Relaxed structures from a DFT study of an adlayer of atomic Al on Ru(10-11)

They can include metastable forms and reference structures, such as a clean host or a free molecule. Learned potentials proposed many of the starting structures, and made any amorphous part.

A slab (Al11Ru56), relaxed in rev-vdW-DF2 with the first 28 atoms held:
67
Lattice="9.7555 0 0 -4.8777 9.4871 0 0 0 22.5" pbc="T T F"
Ru 3.493 0 6
Ru 8.371 1.355 6
Ru 3.493 2.711 6
Ru -1.385 4.066 6
Ru 3.493 5.421 6
Ru -1.385 6.777 6
Ru 3.493 8.132 6
Ru 0.866 0 6.343
Ru 5.743 1.355 6.343
Ru 0.866 2.711 6.343
Ru 5.744 4.066 6.343
Ru 0.866 5.421 6.343
Ru 5.744 6.777 6.343
Ru 0.866 8.132 6.343
Ru 7.241 0 8.058
Ru 2.363 1.355 8.058
Ru 7.241 2.711 8.058
Ru 2.363 4.066 8.058
Ru -2.515 5.421 8.058
Ru 2.363 6.777 8.058
Ru -2.515 8.132 8.058
Ru 4.614 0 8.401
Ru -0.264 1.355 8.401
Ru 4.614 2.711 8.401
Ru -0.264 4.066 8.401
Ru 4.614 5.421 8.401
Ru -0.264 6.777 8.401
Ru 4.614 8.132 8.401
Ru 1.214 0 10.087
Ru 6.106 1.356 10.144
Ru 1.225 2.72 10.093
Ru 6.101 4.069 10.134
Ru 1.219 5.424 10.117
Ru 6.095 6.78 10.119
Ru 1.222 8.132 10.137
Ru 3.472 1.349 10.493
Ru -1.389 2.712 10.462
Ru 3.483 4.066 10.484
Ru -1.399 5.44 10.483
Ru 3.481 6.768 10.496
Ru -1.401 8.14 10.497
Ru 3.488 9.479 10.465
Ru 0.141 1.37 12.108
Ru 0.129 4.064 12.132
Ru 5.01 0.008 12.161
Ru 5.006 2.704 12.162
Ru 5.019 5.413 12.164
Ru 0.143 6.784 12.173
Ru 5.029 8.14 12.16
Ru 7.278 1.371 12.499
Ru 2.35 2.721 12.511
Ru 7.261 4.038 12.48
Ru 2.368 5.442 12.512
Ru -2.505 6.76 12.517
Ru 2.382 8.16 12.506
Ru -2.543 9.475 12.493
Al 9.046 0.127 14.075
Al 3.782 1.345 14.066
Al 3.813 4.07 14.072
Al -0.859 5.267 14.097
Al 4.005 6.84 14.082
Al -1.078 8.116 14.077
Al 0.44 2.693 14.265
Al 6.198 0.02 14.472
Al 6.256 2.714 14.456
Al 6.23 5.434 14.481
Al 1.323 6.752 14.497

A slab (Al11Ru56), relaxed in rev-vdW-DF2 with the first 28 atoms held:
67
Lattice="9.7555 0 0 -4.8777 9.4871 0 0 0 22.5" pbc="T T F"
Ru 3.493 0 6
Ru 8.371 1.355 6
Ru 3.493 2.711 6
Ru -1.385 4.066 6
Ru 3.493 5.421 6
Ru -1.385 6.777 6
Ru 3.493 8.132 6
Ru 0.866 0 6.343
Ru 5.743 1.355 6.343
Ru 0.866 2.711 6.343
Ru 5.744 4.066 6.343
Ru 0.866 5.421 6.343
Ru 5.744 6.777 6.343
Ru 0.866 8.132 6.343
Ru 7.241 0 8.058
Ru 2.363 1.355 8.058
Ru 7.241 2.711 8.058
Ru 2.363 4.066 8.058
Ru -2.515 5.421 8.058
Ru 2.363 6.777 8.058
Ru -2.515 8.132 8.058
Ru 4.614 0 8.401
Ru -0.264 1.355 8.401
Ru 4.614 2.711 8.401
Ru -0.264 4.066 8.401
Ru 4.614 5.421 8.401
Ru -0.264 6.777 8.401
Ru 4.614 8.132 8.401
Ru 1.222 0.003 10.123
Ru 6.097 1.357 10.094
Ru 1.221 2.713 10.123
Ru 6.094 4.072 10.116
Ru 1.217 5.422 10.126
Ru 6.096 6.781 10.124
Ru 1.218 8.133 10.117
Ru 8.353 0.012 10.482
Ru 3.49 1.357 10.463
Ru 8.353 2.702 10.482
Ru 3.48 4.062 10.484
Ru -1.401 5.414 10.494
Ru 3.477 6.785 10.491
Ru -1.397 8.138 10.483
Ru 5.014 5.426 12.15
Ru 5.032 0.007 12.151
Ru 0.143 1.359 12.163
Ru 5.031 2.709 12.15
Ru 0.134 4.051 12.157
Ru 0.137 6.778 12.15
Ru 5.014 8.149 12.155
Ru 2.366 0.022 12.493
Ru 7.218 1.357 12.482
Ru 2.366 2.693 12.498
Ru 7.235 4.062 12.516
Ru 2.367 5.41 12.522
Ru -2.511 6.793 12.519
Ru 2.36 8.14 12.514
Al 3.983 1.357 14.017
Al 8.7 0.038 14.077
Al -1.054 2.676 14.077
Al 3.989 4.015 14.074
Al -0.942 5.403 14.071
Al 3.937 6.799 14.072
Al -0.892 8.188 14.075
Al 1.308 3.945 14.476
Al 6.198 5.397 14.497
Al 1.319 6.807 14.495
Al -3.573 8.256 14.475

A slab (Al14Ru56), relaxed in rev-vdW-DF2 with the first 28 atoms held:
70
Lattice="9.7555 0 0 -4.8777 9.4871 0 0 0 22.5" pbc="T T F"
Ru 3.493 0 6
Ru 8.371 1.355 6
Ru 3.493 2.711 6
Ru -1.385 4.066 6
Ru 3.493 5.421 6
Ru -1.385 6.777 6
Ru 3.493 8.132 6
Ru 0.866 0 6.343
Ru 5.743 1.355 6.343
Ru 0.866 2.711 6.343
Ru 5.744 4.066 6.343
Ru 0.866 5.421 6.343
Ru 5.744 6.777 6.343
Ru 0.866 8.132 6.343
Ru 7.241 0 8.058
Ru 2.363 1.355 8.058
Ru 7.241 2.711 8.058
Ru 2.363 4.066 8.058
Ru -2.515 5.421 8.058
Ru 2.363 6.777 8.058
Ru -2.515 8.132 8.058
Ru 4.614 0 8.401
Ru -0.264 1.355 8.401
Ru 4.614 2.711 8.401
Ru -0.264 4.066 8.401
Ru 4.614 5.421 8.401
Ru -0.264 6.777 8.401
Ru 4.614 8.132 8.401
Ru 1.227 0.001 10.117
Ru 6.105 1.356 10.117
Ru 1.227 2.711 10.117
Ru 6.105 4.066 10.117
Ru 1.227 5.422 10.117
Ru 6.105 6.777 10.117
Ru 1.227 8.133 10.117
Ru 8.354 0.001 10.479
Ru 3.476 1.356 10.479
Ru 8.354 2.711 10.479
Ru 3.476 4.066 10.479
Ru -1.402 5.422 10.479
Ru 3.476 6.777 10.479
Ru -1.402 8.133 10.479
Ru 5.02 0.001 12.14
Ru 0.142 1.356 12.14
Ru 5.02 2.711 12.14
Ru 0.142 4.067 12.139
Ru 5.02 5.422 12.14
Ru 0.143 6.777 12.139
Ru 5.02 8.132 12.14
Ru 2.379 0.001 12.538
Ru 7.257 1.356 12.538
Ru 2.379 2.712 12.539
Ru 7.257 4.067 12.539
Ru 2.379 5.422 12.539
Ru -2.499 6.778 12.539
Ru 2.379 8.133 12.539
Al 8.831 0 14.057
Al 3.952 1.355 14.059
Al -0.926 2.711 14.058
Al 3.953 4.066 14.057
Al -0.925 5.422 14.057
Al 3.953 6.777 14.058
Al -0.925 8.132 14.057
Al 6.183 0 14.537
Al 1.305 1.356 14.538
Al 6.183 2.71 14.538
Al 1.306 4.065 14.537
Al 6.183 5.421 14.538
Al 1.306 6.776 14.538
Al -3.572 8.132 14.537

A slab (Al14Ru56), relaxed in rev-vdW-DF2 with the first 28 atoms held:
70
Lattice="9.7555 0 0 -4.8777 9.4871 0 0 0 22.5" pbc="T T F"
Ru 3.493 0 6
Ru 8.371 1.355 6
Ru 3.493 2.711 6
Ru -1.385 4.066 6
Ru 3.493 5.421 6
Ru -1.385 6.777 6
Ru 3.493 8.132 6
Ru 0.866 0 6.343
Ru 5.743 1.355 6.343
Ru 0.866 2.711 6.343
Ru 5.744 4.066 6.343
Ru 0.866 5.421 6.343
Ru 5.744 6.777 6.343
Ru 0.866 8.132 6.343
Ru 7.241 0 8.058
Ru 2.363 1.355 8.058
Ru 7.241 2.711 8.058
Ru 2.363 4.066 8.058
Ru -2.515 5.421 8.058
Ru 2.363 6.777 8.058
Ru -2.515 8.132 8.058
Ru 4.614 0 8.401
Ru -0.264 1.355 8.401
Ru 4.614 2.711 8.401
Ru -0.264 4.066 8.401
Ru 4.614 5.421 8.401
Ru -0.264 6.777 8.401
Ru 4.614 8.132 8.401
Ru 1.212 0.003 10.116
Ru 6.089 1.358 10.115
Ru 1.211 2.713 10.115
Ru 6.089 4.069 10.115
Ru 1.211 5.424 10.115
Ru 6.089 6.779 10.115
Ru 1.211 8.134 10.115
Ru 8.375 0.002 10.5
Ru 3.498 1.358 10.501
Ru -1.38 2.713 10.5
Ru 3.498 4.068 10.5
Ru -1.38 5.424 10.5
Ru 3.498 6.779 10.5
Ru -1.38 8.134 10.501
Ru 4.994 0.002 12.227
Ru 0.116 1.357 12.227
Ru 4.993 2.712 12.227
Ru 0.116 4.068 12.227
Ru 4.994 5.423 12.227
Ru 0.116 6.778 12.227
Ru 4.994 8.134 12.227
Ru 2.386 0.007 12.437
Ru 7.263 1.363 12.436
Ru 2.386 2.718 12.436
Ru 7.264 4.073 12.437
Ru 2.386 5.429 12.437
Ru -2.492 6.784 12.437
Ru 2.386 8.139 12.436
Al 5.7 1.348 14.379
Al 0.821 2.705 14.379
Al 5.699 4.059 14.379
Al 0.822 5.415 14.379
Al 5.699 6.77 14.379
Al 0.822 8.126 14.379
Al -4.057 9.481 14.379
Al 8.349 1.341 14.708
Al 3.471 2.695 14.707
Al -1.407 4.052 14.709
Al 3.471 5.405 14.709
Al -1.407 6.762 14.709
Al 3.471 8.117 14.708
Al -1.407 9.472 14.71

A slab (Ru56), relaxed in rev-vdW-DF2 with the first 28 atoms held:
56
Lattice="9.7555 0 0 -4.8777 9.4871 0 0 0 22.5" pbc="T T F"
Ru 3.493 0 6
Ru 8.371 1.355 6
Ru 3.493 2.711 6
Ru -1.385 4.066 6
Ru 3.493 5.421 6
Ru -1.385 6.777 6
Ru 3.493 8.132 6
Ru 0.866 0 6.343
Ru 5.743 1.355 6.343
Ru 0.866 2.711 6.343
Ru 5.744 4.066 6.343
Ru 0.866 5.421 6.343
Ru 5.744 6.777 6.343
Ru 0.866 8.132 6.343
Ru 7.241 0 8.058
Ru 2.363 1.355 8.058
Ru 7.241 2.711 8.058
Ru 2.363 4.066 8.058
Ru -2.515 5.421 8.058
Ru 2.363 6.777 8.058
Ru -2.515 8.132 8.058
Ru 4.614 0 8.401
Ru -0.264 1.355 8.401
Ru 4.614 2.711 8.401
Ru -0.264 4.066 8.401
Ru 4.614 5.421 8.401
Ru -0.264 6.777 8.401
Ru 4.614 8.132 8.401
Ru 1.226 0.009 10.154
Ru 6.104 1.365 10.155
Ru 1.227 2.72 10.154
Ru 6.104 4.075 10.155
Ru 1.227 5.431 10.154
Ru 6.103 6.786 10.154
Ru 1.226 8.14 10.154
Ru 8.355 0.006 10.488
Ru 3.477 1.362 10.487
Ru 8.354 2.716 10.487
Ru 3.477 4.071 10.487
Ru -1.4 5.428 10.488
Ru 3.478 6.783 10.487
Ru -1.4 8.137 10.487
Ru 5.012 0.008 12.147
Ru 0.135 1.363 12.146
Ru 5.014 2.718 12.147
Ru 0.135 4.073 12.146
Ru 5.011 5.428 12.148
Ru 0.135 6.784 12.147
Ru 5.013 8.139 12.148
Ru 2.346 0.008 12.431
Ru 7.224 1.363 12.431
Ru 2.345 2.718 12.432
Ru 7.224 4.074 12.431
Ru 2.345 5.429 12.431
Ru -2.533 6.784 12.431
Ru 2.345 8.14 12.431
